Relaxed crystal structures

LiIrB (Fddd), relaxed in r2SCAN:
{"group": "Fddd", "origin": 1, "cell": {"a": 5.676, "b": 9.323, "c": 11.015}, "sites": [["Li", "16g", 0, 0, 0.1115], ["Ir", "16g", 0, 0, 0.3708], ["B", "16f", 0, 0.3292, 0]]}

CaPtB (P-6m2), relaxed in r2SCAN:
{"group": "P-6m2", "cell": {"a": 3.661, "c": 4.476}, "sites": [["Ca", "1a", 0, 0, 0], ["Pt", "1d", "1/3", "2/3", 0.5], ["B", "1f", "2/3", "1/3", 0.5]]}

NaPtB (P-6m2), relaxed in r2SCAN:
{"group": "P-6m2", "cell": {"a": 3.51, "c": 4.721}, "sites": [["Na", "1a", 0, 0, 0], ["Pt", "1d", "1/3", "2/3", 0.5], ["B", "1f", "2/3", "1/3", 0.5]]}

KPtB (P-6m2), relaxed in r2SCAN:
{"group": "P-6m2", "cell": {"a": 3.554, "c": 5.434}, "sites": [["K", "1a", 0, 0, 0], ["Pt", "1d", "1/3", "2/3", 0.5], ["B", "1f", "2/3", "1/3", 0.5]]}

NaPtB (P63/mmc), relaxed in r2SCAN:
{"group": "P6_3/mmc", "cell": {"a": 3.507, "c": 9.492}, "sites": [["Na", "2a", 0, 0, 0], ["Pt", "2c", "1/3", "2/3", 0.25], ["B", "2d", "1/3", "2/3", 0.75]]}

CaIrB (P-6m2), relaxed in r2SCAN:
{"group": "P-6m2", "cell": {"a": 3.578, "c": 4.536}, "sites": [["Ca", "1a", 0, 0, 0], ["Ir", "1d", "1/3", "2/3", 0.5], ["B", "1f", "2/3", "1/3", 0.5]]}

NaPtB (P213), relaxed in r2SCAN:
{"group": "P2_13", "cell": {"a": 5.764}, "sites": [["Na", "4a", 0.1154, 0.1154, 0.1154], ["Pt", "4a", 0.3959, 0.3959, 0.3959], ["B", "4a", 0.8492, 0.8492, 0.8492]]}

NaPtB (Cmce), relaxed in r2SCAN:
{"group": "Cmce", "cell": {"a": 9.092, "b": 6.932, "c": 6.891}, "sites": [["Na", "8d", 0.1903, 0, 0], ["Pt", "8f", 0, 0.1396, 0.3614], ["B", "8f", 0, 0.1543, 0.657]]}

MgIrB (P6222), relaxed in r2SCAN:
{"group": "P6_222", "cell": {"a": 5.375, "c": 9.304}, "sites": [["Mg", "3b", 0, 0, 0.5], ["Mg", "3d", 0.5, 0, 0.5], ["Ir", "6f", 0.5, 0, 0.2128], ["B", "6i", 0.398, 0.796, 0]]}

MgOsB (P6222), no spin, relaxed in r2SCAN:
{"group": "P6_222", "cell": {"a": 5.618, "c": 9.199}, "sites": [["Mg", "3b", 0, 0, 0.5], ["Mg", "3d", 0.5, 0, 0.5], ["Os", "6f", 0.5, 0, 0.1527], ["B", "6i", 0.3422, 0.6844, 0]]}

SrIrB (P-6m2), relaxed in r2SCAN:
{"group": "P-6m2", "cell": {"a": 3.638, "c": 4.801}, "sites": [["Sr", "1a", 0, 0, 0], ["Ir", "1d", "1/3", "2/3", 0.5], ["B", "1f", "2/3", "1/3", 0.5]]}

KPtB (Cmce), relaxed in r2SCAN:
{"group": "Cmce", "cell": {"a": 10.698, "b": 6.982, "c": 6.969}, "sites": [["K", "8d", 0.1957, 0, 0], ["Pt", "8f", 0, 0.1386, 0.3618], ["B", "8f", 0, 0.1552, 0.6561]]}

KIrB (P4/nmm), relaxed in PBEsol:
{"group": "P4/nmm", "origin": 2, "cell": {"a": 3.943, "c": 9.907}, "sites": [["K", "2c", 0.25, 0.25, 0.7205], ["Ir", "2a", 0.75, 0.25, 0], ["B", "2c", 0.25, 0.25, 0.0699]]}

NaPtB (P-6m2), relaxed in PBEsol:
{"group": "P-6m2", "cell": {"a": 3.497, "c": 4.733}, "sites": [["Na", "1a", 0, 0, 0], ["Pt", "1d", "1/3", "2/3", 0.5], ["B", "1f", "2/3", "1/3", 0.5]]}

NaIrB (P4/nmm), relaxed in r2SCAN:
{"group": "P4/nmm", "origin": 2, "cell": {"a": 3.92, "c": 8.159}, "sites": [["Na", "2c", 0.25, 0.25, 0.7067], ["Ir", "2a", 0.75, 0.25, 0], ["B", "2c", 0.25, 0.25, 0.0892]]}
